Relaxed structures from a DFT study of an adlayer of ScCp on Sc/Si-terminated ScSi(010) (axes c < a < b)

They can include metastable forms and reference structures, such as a clean host or a free molecule. Learned potentials proposed many of the starting structures, and made any amorphous part.

A slab (C15H15Sc47Si44, net moment 1.1 μB), relaxed in rev-vdW-DF2 with the first 44 atoms held:
121
Lattice="13.552 0 0 -4.034 11.804 0 0 0 27.5" pbc="T T F"
Sc 0.741 0.536 6
Sc 8.998 1.61 6
Sc 3.703 2.683 6
Sc 11.96 3.756 6
Sc 6.666 4.829 6
Sc 1.371 5.902 6
Sc 9.628 6.975 6
Sc 4.334 8.048 6
Sc -0.961 9.121 6
Sc 7.296 10.194 6
Sc 2.001 11.267 6
Si 3.388 0 6.562
Si 11.645 1.073 6.562
Si 6.35 2.146 6.562
Si 1.056 3.219 6.562
Si 9.313 4.292 6.562
Si 4.018 5.365 6.562
Si -1.276 6.439 6.562
Si 6.981 7.512 6.562
Si 1.686 8.585 6.562
Si 9.943 9.658 6.562
Si 4.649 10.731 6.562
Si 10.164 0 8.182
Si 4.869 1.073 8.182
Si -0.425 2.146 8.182
Si 7.832 3.219 8.182
Si 2.537 4.292 8.182
Si 10.794 5.365 8.182
Si 5.5 6.439 8.182
Si 0.205 7.512 8.182
Si 8.462 8.585 8.182
Si 3.167 9.658 8.182
Si -2.127 10.731 8.182
Sc 7.517 0.536 8.744
Sc 2.222 1.61 8.744
Sc 10.479 2.683 8.744
Sc 5.184 3.756 8.744
Sc -0.11 4.829 8.744
Sc 8.147 5.902 8.744
Sc 2.852 6.975 8.744
Sc -2.442 8.048 8.744
Sc 5.815 9.121 8.744
Sc 0.52 10.194 8.744
Sc 8.777 11.267 8.744
Sc 10.168 0.012 10.937
Sc 4.867 1.053 10.936
Sc 7.846 3.207 10.934
Sc 2.516 4.291 10.929
Sc 10.804 5.364 10.95
Sc 5.499 6.445 10.916
Sc 0.188 7.51 10.939
Sc 8.472 8.595 10.945
Sc 3.162 9.661 10.938
Sc -2.123 10.726 10.95
Sc -0.426 2.156 10.952
Si 7.52 0.53 11.507
Si 2.226 1.614 11.509
Si 10.482 2.687 11.521
Si 5.177 3.739 11.453
Si -0.116 4.83 11.52
Si 8.166 5.906 11.482
Si 2.828 6.974 11.471
Si -2.446 8.046 11.51
Si 5.821 9.134 11.486
Si 0.518 10.189 11.516
Si 8.78 11.275 11.5
Si 6.685 4.822 13.02
Si 3.711 2.681 13.143
Si 4.318 8.058 13.069
Si 0.738 0.533 13.16
Si 9.003 1.577 13.151
Si 11.957 3.755 13.204
Si 1.371 5.91 13.177
Si 9.625 6.968 13.181
Si -0.959 9.128 13.187
Si 7.297 10.198 13.164
Si 1.996 11.284 13.153
Sc 3.406 0.033 13.619
Sc 11.645 1.067 13.584
Sc 6.334 2.168 13.634
Sc 1.109 3.231 13.634
Sc 4.062 5.37 13.576
Sc -1.279 6.444 13.586
Sc 6.936 7.492 13.625
Sc 1.711 8.585 13.63
Sc 9.938 9.655 13.586
Sc 4.638 10.688 13.64
Sc 9.264 4.277 13.661
Sc 6.406 4.952 15.643
H 7.024 1.606 15.714
H 9.188 3.117 15.692
Sc 4.321 7.689 15.659
H 1.502 9.529 15.727
H 0.384 3.031 15.761
Sc 3.76 3.145 15.803
H 3.735 10.986 15.8
C 7.044 2.627 16.144
C 8.243 3.447 16.158
C 2.435 9.196 16.218
H 1.668 0.711 16.269
C 1.335 2.929 16.316
C 3.634 9.995 16.272
C 1.923 1.68 16.698
C 1.854 3.933 17.191
H 1.6 4.989 17.156
C 6.226 3.044 17.253
C 8.14 4.325 17.286
C 2.51 8.243 17.277
C 4.429 9.508 17.346
H 1.753 7.497 17.509
H 8.878 5.074 17.57
H 5.402 9.894 17.642
H 5.375 2.493 17.659
C 2.812 1.928 17.767
C 6.917 4.085 17.939
C 3.736 8.43 17.958
C 2.765 3.318 18.077
H 3.414 1.175 18.276
H 3.345 3.823 18.846
H 6.541 4.628 18.805
H 4.099 7.832 18.791

A slab (C15H15Sc47Si44, net moment 1.1 μB), relaxed in rev-vdW-DF2 with the first 44 atoms held:
121
Lattice="13.552 0 0 -4.034 11.804 0 0 0 27.5" pbc="T T F"
Sc 0.741 0.536 6
Sc 8.998 1.61 6
Sc 3.703 2.683 6
Sc 11.96 3.756 6
Sc 6.666 4.829 6
Sc 1.371 5.902 6
Sc 9.628 6.975 6
Sc 4.334 8.048 6
Sc -0.961 9.121 6
Sc 7.296 10.194 6
Sc 2.001 11.267 6
Si 3.388 0 6.562
Si 11.645 1.073 6.562
Si 6.35 2.146 6.562
Si 1.056 3.219 6.562
Si 9.313 4.292 6.562
Si 4.018 5.365 6.562
Si -1.276 6.439 6.562
Si 6.981 7.512 6.562
Si 1.686 8.585 6.562
Si 9.943 9.658 6.562
Si 4.649 10.731 6.562
Si 10.164 0 8.182
Si 4.869 1.073 8.182
Si -0.425 2.146 8.182
Si 7.832 3.219 8.182
Si 2.537 4.292 8.182
Si 10.794 5.365 8.182
Si 5.5 6.439 8.182
Si 0.205 7.512 8.182
Si 8.462 8.585 8.182
Si 3.167 9.658 8.182
Si -2.127 10.731 8.182
Sc 7.517 0.536 8.744
Sc 2.222 1.61 8.744
Sc 10.479 2.683 8.744
Sc 5.184 3.756 8.744
Sc -0.11 4.829 8.744
Sc 8.147 5.902 8.744
Sc 2.852 6.975 8.744
Sc -2.442 8.048 8.744
Sc 5.815 9.121 8.744
Sc 0.52 10.194 8.744
Sc 8.777 11.267 8.744
Sc 4.859 1.074 10.95
Sc -0.405 2.147 10.929
Sc 7.817 3.231 10.934
Sc 10.797 5.385 10.937
Sc 5.496 6.426 10.938
Sc 0.2 7.516 10.95
Sc 8.468 8.581 10.938
Sc 3.157 9.648 10.945
Sc -2.11 10.733 10.938
Sc 6.13 11.797 10.916
Sc 2.538 4.282 10.952
Si 7.497 0.533 11.482
Si 2.227 1.608 11.52
Si 10.486 2.7 11.454
Si 5.182 3.752 11.521
Si -0.115 4.825 11.509
Si 8.143 5.908 11.507
Si 2.849 6.967 11.5
Si -2.441 8.054 11.515
Si 5.809 9.109 11.486
Si 0.523 10.197 11.51
Si 8.801 11.268 11.471
Si 8.978 1.617 13.02
Si 11.953 3.757 13.144
Si 7.311 10.184 13.068
Si 0.741 0.528 13.176
Si 3.707 2.683 13.204
Si 6.66 4.861 13.152
Si 1.373 5.905 13.161
Si 9.634 6.958 13.152
Si 4.332 8.044 13.164
Si -0.964 9.115 13.187
Si 2.004 11.274 13.181
Sc 11.602 1.067 13.576
Sc 1.003 3.207 13.634
Sc 9.33 4.27 13.634
Sc 4.018 5.371 13.584
Sc -1.295 6.405 13.618
Sc 6.992 7.555 13.64
Sc 1.691 8.588 13.586
Sc 9.918 9.657 13.63
Sc 4.693 10.751 13.625
Sc -0.643 11.799 13.586
Sc 6.399 2.162 13.661
Sc 9.259 1.486 15.643
H 6.476 3.318 15.697
H 8.638 4.833 15.712
H 10.125 8.711 15.728
Sc 7.306 10.549 15.659
Sc 11.908 3.287 15.804
H 1.733 3.379 15.761
H 7.895 7.249 15.791
C 8.62 3.812 16.144
C 7.423 2.991 16.162
C 9.19 9.041 16.216
C 0.783 3.486 16.317
H 0.462 5.706 16.282
C 7.991 8.241 16.264
C 0.203 4.736 16.706
H 0.506 1.422 17.144
C 0.258 2.48 17.186
C 7.529 2.115 17.291
C 9.443 3.397 17.25
C 7.193 8.723 17.339
C 9.112 9.989 17.28
H 9.867 10.735 17.518
H 6.793 1.365 17.578
H 6.22 8.334 17.63
H 10.294 3.951 17.654
C -0.688 4.488 17.774
C 8.755 2.357 17.94
C 7.884 9.798 17.957
C -0.648 3.095 18.076
H -1.285 5.241 18.287
H 9.133 1.815 18.805
H 12.32 2.589 18.843
H 7.518 10.392 18.792

A slab (C15H15Sc47Si44), relaxed in rev-vdW-DF2 with the first 44 atoms held:
121
Lattice="13.552 0 0 -4.034 11.804 0 0 0 27.5" pbc="T T F"
Sc 0.741 0.536 6
Sc 8.998 1.61 6
Sc 3.703 2.683 6
Sc 11.96 3.756 6
Sc 6.666 4.829 6
Sc 1.371 5.902 6
Sc 9.628 6.975 6
Sc 4.334 8.048 6
Sc -0.961 9.121 6
Sc 7.296 10.194 6
Sc 2.001 11.267 6
Si 3.388 0 6.562
Si 11.645 1.073 6.562
Si 6.35 2.146 6.562
Si 1.056 3.219 6.562
Si 9.313 4.292 6.562
Si 4.018 5.365 6.562
Si -1.276 6.439 6.562
Si 6.981 7.512 6.562
Si 1.686 8.585 6.562
Si 9.943 9.658 6.562
Si 4.649 10.731 6.562
Si 10.164 0 8.182
Si 4.869 1.073 8.182
Si -0.425 2.146 8.182
Si 7.832 3.219 8.182
Si 2.537 4.292 8.182
Si 10.794 5.365 8.182
Si 5.5 6.439 8.182
Si 0.205 7.512 8.182
Si 8.462 8.585 8.182
Si 3.167 9.658 8.182
Si -2.127 10.731 8.182
Sc 7.517 0.536 8.744
Sc 2.222 1.61 8.744
Sc 10.479 2.683 8.744
Sc 5.184 3.756 8.744
Sc -0.11 4.829 8.744
Sc 8.147 5.902 8.744
Sc 2.852 6.975 8.744
Sc -2.442 8.048 8.744
Sc 5.815 9.121 8.744
Sc 0.52 10.194 8.744
Sc 8.777 11.267 8.744
Sc 4.849 1.073 10.93
Sc 7.829 3.225 10.918
Sc 2.52 4.29 10.939
Sc 10.804 5.375 10.946
Sc 5.493 6.441 10.937
Sc 8.466 8.597 10.937
Sc 3.165 9.637 10.935
Sc 6.145 11.791 10.935
Sc -0.415 2.144 10.951
Sc 0.209 7.507 10.95
Sc -2.126 10.741 10.951
Si 7.509 0.519 11.453
Si 2.217 1.61 11.521
Si 10.499 2.686 11.481
Si 5.159 3.755 11.472
Si -0.114 4.826 11.511
Si 8.152 5.915 11.485
Si 2.849 6.969 11.515
Si -2.439 8.056 11.499
Si 5.819 9.114 11.505
Si 0.526 10.199 11.509
Si 8.782 11.271 11.522
Si 9.018 1.602 13.015
Si 6.649 4.842 13.067
Si 7.303 10.159 13.147
Si 2.013 11.266 13.14
Si 0.739 0.535 13.205
Si 3.704 2.69 13.177
Si 11.957 3.748 13.181
Si 1.373 5.909 13.188
Si 9.629 6.979 13.164
Si 4.326 8.065 13.15
Si -0.964 9.118 13.157
Sc 3.445 0.01 13.636
Sc 6.398 2.154 13.586
Sc 1.053 3.224 13.587
Sc 9.269 4.272 13.622
Sc 4.043 5.365 13.63
Sc -1.283 6.435 13.587
Sc 6.968 7.469 13.642
Sc 1.704 8.621 13.621
Sc 9.945 9.652 13.584
Sc 4.635 10.751 13.634
Sc 11.594 1.054 13.668
Sc 8.744 1.726 15.642
Sc 6.656 4.484 15.658
H 3.823 6.302 15.723
H 5.329 10.185 15.702
H 7.488 11.681 15.658
H 6.044 7.777 15.784
H -1.272 11.483 15.763
Sc 2.1 11.693 15.805
C 10.578 0.233 16.112
C 5.338 11.215 16.115
C 4.76 5.976 16.21
H 0.068 9.188 16.204
C 5.955 6.784 16.257
C -0.317 11.396 16.314
C 0.306 10.152 16.655
C 4.209 0.582 17.219
H 3.925 1.631 17.219
C 10.498 1.096 17.257
C 4.842 5.031 17.277
C 6.754 6.308 17.334
C 4.545 11.622 17.251
H 11.241 1.841 17.535
H 4.092 4.278 17.513
H 7.726 6.702 17.625
C 1.189 10.39 17.733
H 3.711 11.063 17.679
C 9.289 0.851 17.931
C 6.068 5.23 17.954
C 1.103 11.768 18.085
H 1.813 9.639 18.216
H 8.932 1.387 18.809
H 6.438 4.639 18.789
H 5.705 0.461 18.87

A slab (C15H15Sc47Si44, net moment 1 μB), relaxed in rev-vdW-DF2 with the first 44 atoms held:
121
Lattice="13.552 0 0 -4.034 11.804 0 0 0 27.5" pbc="T T F"
Sc 0.741 0.536 6
Sc 8.998 1.61 6
Sc 3.703 2.683 6
Sc 11.96 3.756 6
Sc 6.666 4.829 6
Sc 1.371 5.902 6
Sc 9.628 6.975 6
Sc 4.334 8.048 6
Sc -0.961 9.121 6
Sc 7.296 10.194 6
Sc 2.001 11.267 6
Si 3.388 0 6.562
Si 11.645 1.073 6.562
Si 6.35 2.146 6.562
Si 1.056 3.219 6.562
Si 9.313 4.292 6.562
Si 4.018 5.365 6.562
Si -1.276 6.439 6.562
Si 6.981 7.512 6.562
Si 1.686 8.585 6.562
Si 9.943 9.658 6.562
Si 4.649 10.731 6.562
Si 10.164 0 8.182
Si 4.869 1.073 8.182
Si -0.425 2.146 8.182
Si 7.832 3.219 8.182
Si 2.537 4.292 8.182
Si 10.794 5.365 8.182
Si 5.5 6.439 8.182
Si 0.205 7.512 8.182
Si 8.462 8.585 8.182
Si 3.167 9.658 8.182
Si -2.127 10.731 8.182
Sc 7.517 0.536 8.744
Sc 2.222 1.61 8.744
Sc 10.479 2.683 8.744
Sc 5.184 3.756 8.744
Sc -0.11 4.829 8.744
Sc 8.147 5.902 8.744
Sc 2.852 6.975 8.744
Sc -2.442 8.048 8.744
Sc 5.815 9.121 8.744
Sc 0.52 10.194 8.744
Sc 8.777 11.267 8.744
Sc 4.88 1.079 10.946
Sc -0.416 2.145 10.917
Sc 7.815 3.216 10.94
Sc 2.552 4.3 10.95
Sc 10.786 5.378 10.931
Sc 5.492 6.435 10.946
Sc 0.206 7.526 10.943
Sc 8.456 8.567 10.931
Sc -2.122 10.726 10.941
Sc 6.122 11.786 10.929
Sc 3.167 9.66 10.951
Si 7.52 0.536 11.517
Si 2.238 1.613 11.494
Si 10.463 2.678 11.454
Si 5.184 3.75 11.513
Si -0.099 4.849 11.48
Si 8.144 5.897 11.501
Si 2.848 6.981 11.508
Si -2.443 8.047 11.514
Si 5.815 9.117 11.511
Si 0.519 10.204 11.514
Si 8.771 11.244 11.47
Si 11.963 3.776 13.019
Si 0.745 0.517 13.072
Si 9.614 6.989 13.144
Si 8.995 1.621 13.151
Si 3.715 2.677 13.183
Si 6.67 4.827 13.177
Si 1.367 5.902 13.177
Si 4.33 8.056 13.18
Si -0.956 9.1 13.163
Si 7.299 10.196 13.171
Si 1.982 11.268 13.177
Sc 11.663 1.113 13.572
Sc 6.383 2.152 13.624
Sc 1.025 3.186 13.628
Sc 9.334 4.271 13.632
Sc 4.014 5.365 13.589
Sc 6.982 7.512 13.574
Sc 1.681 8.583 13.586
Sc 9.946 9.679 13.627
Sc 4.673 10.777 13.633
Sc -0.689 11.802 13.645
Sc -1.302 6.395 13.657
Sc 11.998 3.471 15.64
Sc 0.379 0.634 15.663
H 9.019 5.112 15.716
H 11.139 6.69 15.693
H -2.805 9.185 15.723
Sc 9.466 1.498 15.806
H 4.211 10.155 15.753
H -0.716 10.846 15.821
C 9.993 4.814 16.151
C 11.149 5.689 16.163
C -2.829 10.174 16.218
H 6.488 0.322 16.304
C -1.691 11.057 16.29
C 4.439 11.081 16.314
C 7.493 0.239 16.718
H 6.483 10.643 17.121
C 5.57 11.231 17.176
C 10.133 3.902 17.256
C -1.597 5.312 17.286
C 9.833 10.539 17.271
C 2.122 0.155 17.367
H 8.884 10.056 17.491
H -0.652 5.774 17.567
H 2.793 0.954 17.675
H 9.346 3.26 17.657
C 8.035 0.987 17.787
C 11.341 4.225 17.938
C -3.16 11.639 17.964
C 9.337 0.482 18.074
H 7.531 1.798 18.312
H 0.414 0.363 18.797
H 10.016 0.857 18.837
H 11.741 3.693 18.8

A slab (C20H20Sc48Si44, net moment 0.6 μB), relaxed in rev-vdW-DF2 with the first 44 atoms held:
132
Lattice="13.552 0 0 -4.034 11.804 0 0 0 27.5" pbc="T T F"
Sc 0.741 0.536 6
Sc 8.998 1.61 6
Sc 3.703 2.683 6
Sc 11.96 3.756 6
Sc 6.666 4.829 6
Sc 1.371 5.902 6
Sc 9.628 6.975 6
Sc 4.334 8.048 6
Sc -0.961 9.121 6
Sc 7.296 10.194 6
Sc 2.001 11.267 6
Si 3.388 0 6.562
Si 11.645 1.073 6.562
Si 6.35 2.146 6.562
Si 1.056 3.219 6.562
Si 9.313 4.292 6.562
Si 4.018 5.365 6.562
Si -1.276 6.439 6.562
Si 6.981 7.512 6.562
Si 1.686 8.585 6.562
Si 9.943 9.658 6.562
Si 4.649 10.731 6.562
Si 10.164 0 8.182
Si 4.869 1.073 8.182
Si -0.425 2.146 8.182
Si 7.832 3.219 8.182
Si 2.537 4.292 8.182
Si 10.794 5.365 8.182
Si 5.5 6.439 8.182
Si 0.205 7.512 8.182
Si 8.462 8.585 8.182
Si 3.167 9.658 8.182
Si -2.127 10.731 8.182
Sc 7.517 0.536 8.744
Sc 2.222 1.61 8.744
Sc 10.479 2.683 8.744
Sc 5.184 3.756 8.744
Sc -0.11 4.829 8.744
Sc 8.147 5.902 8.744
Sc 2.852 6.975 8.744
Sc -2.442 8.048 8.744
Sc 5.815 9.121 8.744
Sc 0.52 10.194 8.744
Sc 8.777 11.267 8.744
Sc 4.85 1.067 10.944
Sc -0.417 2.146 10.936
Sc 7.824 3.216 10.924
Sc 2.537 4.292 10.948
Sc 10.802 5.368 10.924
Sc 5.49 6.438 10.936
Sc 0.223 7.516 10.944
Sc 8.466 8.602 10.936
Sc 3.17 9.647 10.949
Sc -2.131 10.74 10.949
Sc 6.126 11.786 10.936
Si 7.506 0.529 11.48
Si 2.213 1.615 11.525
Si 10.484 2.671 11.458
Si 5.172 3.748 11.491
Si -0.098 4.835 11.491
Si 8.142 5.913 11.458
Si 2.86 6.968 11.525
Si -2.433 8.054 11.481
Si 5.816 9.115 11.522
Si 0.52 10.194 11.502
Si 8.775 11.272 11.522
Si 8.993 1.596 13.066
Si 11.971 3.748 13.07
Si 6.654 4.836 13.07
Si 9.632 6.987 13.067
Si 0.731 0.522 13.186
Si 3.684 2.681 13.182
Si 1.389 5.902 13.183
Si 4.343 8.06 13.186
Si -0.953 9.121 13.156
Si 7.296 10.194 13.162
Si 1.993 11.266 13.156
Sc 6.373 2.167 13.624
Sc 1.008 3.226 13.641
Sc 4.065 5.357 13.642
Sc -1.3 6.416 13.624
Sc 1.684 8.587 13.583
Sc -0.645 11.8 13.583
Sc 11.615 1.103 13.653
Sc 9.313 4.292 13.703
Sc 7.01 7.481 13.653
Sc 9.938 9.61 13.655
Sc 4.654 10.778 13.655
Sc 8.941 1.811 15.714
Sc 11.789 3.865 15.719
Sc 6.837 4.715 15.72
Sc 9.684 6.772 15.714
H 1.555 3.027 15.813
H 3.511 5.514 15.816
H 9.18 10.136 15.768
H 5.397 10.248 15.771
H -1.81 9.255 16.235
H 2.84 11.141 16.241
C 0.605 3.248 16.333
C 4.465 5.311 16.335
C 9.494 9.239 16.327
C 5.087 11.149 16.328
H -0.208 1.184 16.676
H 5.252 7.389 16.651
C -2.726 8.855 16.667
C 3.758 11.538 16.671
H 4.282 3.126 16.813
H 0.818 5.436 16.786
C -0.236 2.246 16.915
C 5.295 6.331 16.902
C 4.769 4.081 16.998
C 0.32 4.489 16.984
C 10.024 0.087 17.154
C 8.596 8.493 17.155
H 7.515 8.608 17.179
H 7.071 11.772 17.176
C 7.875 0.719 17.682
C 10.749 7.87 17.679
C 12.512 2.873 17.895
C -0.697 4.253 17.936
C 5.786 4.342 17.945
C 6.11 5.726 17.886
C 9.248 0.923 17.995
C 9.377 7.66 17.996
H 7.028 1.219 18.146
H -1.953 7.373 18.141
H 11.763 2.383 18.512
H 6.855 6.231 18.494
H 6.252 3.608 18.599
H -1.151 5 18.584
H 9.628 1.607 18.752
H 9.001 6.977 18.754

A slab (C20H20Sc48Si44, net moment 0.6 μB), relaxed in rev-vdW-DF2 with the first 44 atoms held:
132
Lattice="13.552 0 0 -4.034 11.804 0 0 0 27.5" pbc="T T F"
Sc 0.741 0.536 6
Sc 8.998 1.61 6
Sc 3.703 2.683 6
Sc 11.96 3.756 6
Sc 6.666 4.829 6
Sc 1.371 5.902 6
Sc 9.628 6.975 6
Sc 4.334 8.048 6
Sc -0.961 9.121 6
Sc 7.296 10.194 6
Sc 2.001 11.267 6
Si 3.388 0 6.562
Si 11.645 1.073 6.562
Si 6.35 2.146 6.562
Si 1.056 3.219 6.562
Si 9.313 4.292 6.562
Si 4.018 5.365 6.562
Si -1.276 6.439 6.562
Si 6.981 7.512 6.562
Si 1.686 8.585 6.562
Si 9.943 9.658 6.562
Si 4.649 10.731 6.562
Si 10.164 0 8.182
Si 4.869 1.073 8.182
Si -0.425 2.146 8.182
Si 7.832 3.219 8.182
Si 2.537 4.292 8.182
Si 10.794 5.365 8.182
Si 5.5 6.439 8.182
Si 0.205 7.512 8.182
Si 8.462 8.585 8.182
Si 3.167 9.658 8.182
Si -2.127 10.731 8.182
Sc 7.517 0.536 8.744
Sc 2.222 1.61 8.744
Sc 10.479 2.683 8.744
Sc 5.184 3.756 8.744
Sc -0.11 4.829 8.744
Sc 8.147 5.902 8.744
Sc 2.852 6.975 8.744
Sc -2.442 8.048 8.744
Sc 5.815 9.121 8.744
Sc 0.52 10.194 8.744
Sc 8.777 11.267 8.744
Sc 4.851 1.068 10.944
Sc -0.416 2.147 10.936
Sc 7.824 3.216 10.924
Sc 2.537 4.292 10.949
Sc 10.802 5.369 10.924
Sc 5.49 6.438 10.936
Sc 0.224 7.517 10.944
Sc 8.466 8.603 10.935
Sc 3.17 9.648 10.949
Sc -2.13 10.741 10.949
Sc 6.126 11.786 10.935
Si 7.507 0.529 11.481
Si 2.214 1.616 11.525
Si 10.485 2.671 11.458
Si 5.172 3.748 11.491
Si -0.098 4.836 11.491
Si 8.142 5.913 11.458
Si 2.861 6.969 11.525
Si -2.433 8.055 11.481
Si 5.816 9.115 11.521
Si 0.52 10.194 11.502
Si 8.776 11.273 11.521
Si 8.994 1.596 13.066
Si 11.972 3.748 13.07
Si 6.654 4.836 13.07
Si 9.632 6.988 13.066
Si 0.731 0.524 13.186
Si 3.685 2.682 13.183
Si 1.389 5.902 13.182
Si 4.343 8.061 13.186
Si -0.953 9.122 13.156
Si 7.296 10.194 13.157
Si 1.993 11.266 13.157
Sc 6.374 2.167 13.624
Sc 1.008 3.227 13.642
Sc 4.066 5.358 13.643
Sc -1.3 6.418 13.624
Sc 1.684 8.588 13.583
Sc -0.644 11.801 13.583
Sc 11.616 1.103 13.652
Sc 9.313 4.292 13.703
Sc 7.011 7.481 13.652
Sc 9.937 9.611 13.658
Sc 4.655 10.778 13.658
Sc 8.944 1.813 15.713
Sc 11.79 3.869 15.719
Sc 6.837 4.716 15.719
Sc 9.682 6.772 15.713
H 1.557 3.037 15.818
H 3.518 5.544 15.818
H 9.098 10.12 15.754
H 5.498 10.269 15.754
H -1.864 9.307 16.204
H 2.907 11.08 16.204
C 0.608 3.265 16.337
C 4.467 5.318 16.338
C 9.442 9.239 16.32
C 5.153 11.15 16.321
C -2.766 8.886 16.645
C 3.809 11.501 16.645
H -0.202 1.204 16.7
H 5.275 7.38 16.7
H 4.259 3.126 16.768
H 0.818 5.458 16.767
C -0.232 2.268 16.929
C 5.306 6.316 16.929
C 4.754 4.072 16.976
C 0.322 4.512 16.974
H 11.14 0.022 17.196
C 10.057 0.113 17.159
C 8.571 8.473 17.158
H 7.488 8.564 17.195
C 7.885 0.683 17.66
C 10.743 7.901 17.66
C 12.516 2.904 17.902
C -0.695 4.285 17.929
C 5.771 4.3 17.93
C 6.111 5.681 17.903
C 9.246 0.924 17.992
C 9.381 7.661 17.992
H 7.017 1.157 18.113
H -1.942 7.426 18.113
H 11.767 2.421 18.524
H 6.86 6.165 18.524
H 6.227 3.546 18.569
H -1.15 5.039 18.568
H 9.598 1.615 18.756
H 9.028 6.971 18.756

A slab (C20H20Sc48Si44, net moment 0.6 μB), relaxed in rev-vdW-DF2 with the first 44 atoms held:
132
Lattice="13.552 0 0 -4.034 11.804 0 0 0 27.5" pbc="T T F"
Sc 0.741 0.536 6
Sc 8.998 1.61 6
Sc 3.703 2.683 6
Sc 11.96 3.756 6
Sc 6.666 4.829 6
Sc 1.371 5.902 6
Sc 9.628 6.975 6
Sc 4.334 8.048 6
Sc -0.961 9.121 6
Sc 7.296 10.194 6
Sc 2.001 11.267 6
Si 3.388 0 6.562
Si 11.645 1.073 6.562
Si 6.35 2.146 6.562
Si 1.056 3.219 6.562
Si 9.313 4.292 6.562
Si 4.018 5.365 6.562
Si -1.276 6.439 6.562
Si 6.981 7.512 6.562
Si 1.686 8.585 6.562
Si 9.943 9.658 6.562
Si 4.649 10.731 6.562
Si 10.164 0 8.182
Si 4.869 1.073 8.182
Si -0.425 2.146 8.182
Si 7.832 3.219 8.182
Si 2.537 4.292 8.182
Si 10.794 5.365 8.182
Si 5.5 6.439 8.182
Si 0.205 7.512 8.182
Si 8.462 8.585 8.182
Si 3.167 9.658 8.182
Si -2.127 10.731 8.182
Sc 7.517 0.536 8.744
Sc 2.222 1.61 8.744
Sc 10.479 2.683 8.744
Sc 5.184 3.756 8.744
Sc -0.11 4.829 8.744
Sc 8.147 5.902 8.744
Sc 2.852 6.975 8.744
Sc -2.442 8.048 8.744
Sc 5.815 9.121 8.744
Sc 0.52 10.194 8.744
Sc 8.777 11.267 8.744
Sc 10.183 0.005 10.944
Sc 4.873 1.091 10.936
Sc -0.423 2.136 10.949
Sc 7.829 3.229 10.949
Sc 2.533 4.274 10.936
Sc 10.775 5.36 10.944
Sc 5.509 6.439 10.936
Sc 0.197 7.508 10.924
Sc 8.462 8.585 10.948
Sc 3.175 9.661 10.924
Sc -2.137 10.731 10.936
Si 7.526 0.543 11.481
Si 2.223 1.604 11.522
Si 10.479 2.683 11.502
Si 5.183 3.761 11.522
Si -0.12 4.822 11.48
Si 8.139 5.908 11.525
Si 2.857 6.964 11.458
Si -2.455 8.041 11.491
Si 5.827 9.128 11.491
Si 0.515 10.206 11.458
Si 8.786 11.261 11.525
Si 1.367 5.889 13.066
Si 4.345 8.041 13.07
Si -0.972 9.129 13.07
Si 2.005 11.28 13.066
Si 0.75 0.549 13.186
Si 9.006 1.61 13.156
Si 3.703 2.683 13.16
Si 11.952 3.755 13.156
Si 6.656 4.816 13.186
Si 9.61 6.974 13.183
Si 7.314 10.195 13.183
Sc 11.644 1.076 13.583
Sc 9.314 4.289 13.583
Sc -1.253 6.46 13.624
Sc 6.933 7.519 13.642
Sc 9.991 9.65 13.642
Sc 4.625 10.709 13.624
Sc 6.345 2.099 13.657
Sc 1.061 3.267 13.656
Sc 3.988 5.396 13.652
Sc 1.686 8.585 13.703
Sc -0.616 11.774 13.652
Sc 1.315 6.105 15.714
Sc 4.162 8.159 15.719
Sc -0.79 9.009 15.719
Sc 2.057 11.064 15.714
H 5.551 2.617 15.765
H 1.844 2.746 15.767
H 7.486 7.351 15.817
H 9.437 9.809 15.818
H 8.127 1.767 16.219
H -0.728 3.605 16.222
C 5.88 1.726 16.327
C 1.519 3.638 16.328
C 6.533 7.561 16.336
C -3.162 9.602 16.338
C 7.218 1.357 16.657
C 0.182 4.012 16.659
H 5.739 5.489 16.669
H -2.373 11.677 16.669
H 10.205 7.414 16.799
H 6.725 9.75 16.797
C 5.701 6.549 16.912
C -2.331 10.616 16.913
C -2.86 8.367 16.991
C 6.235 8.797 16.99
C 4.996 0.971 17.16
H 3.914 1.075 17.192
H 3.488 4.285 17.191
C 2.406 4.391 17.16
C 7.159 0.37 17.669
C 0.246 4.999 17.671
C 4.889 7.165 17.892
C 5.218 8.548 17.939
C -1.843 8.619 17.94
C -1.517 10.003 17.893
C 5.792 0.146 17.995
C 1.614 5.218 17.996
H -0.611 5.489 18.128
H 3.984 11.687 18.125
H 4.142 6.667 18.505
H -0.771 10.503 18.505
H -1.379 7.879 18.59
H 4.756 9.29 18.588
H 1.98 5.905 18.756
H 1.394 11.263 18.756
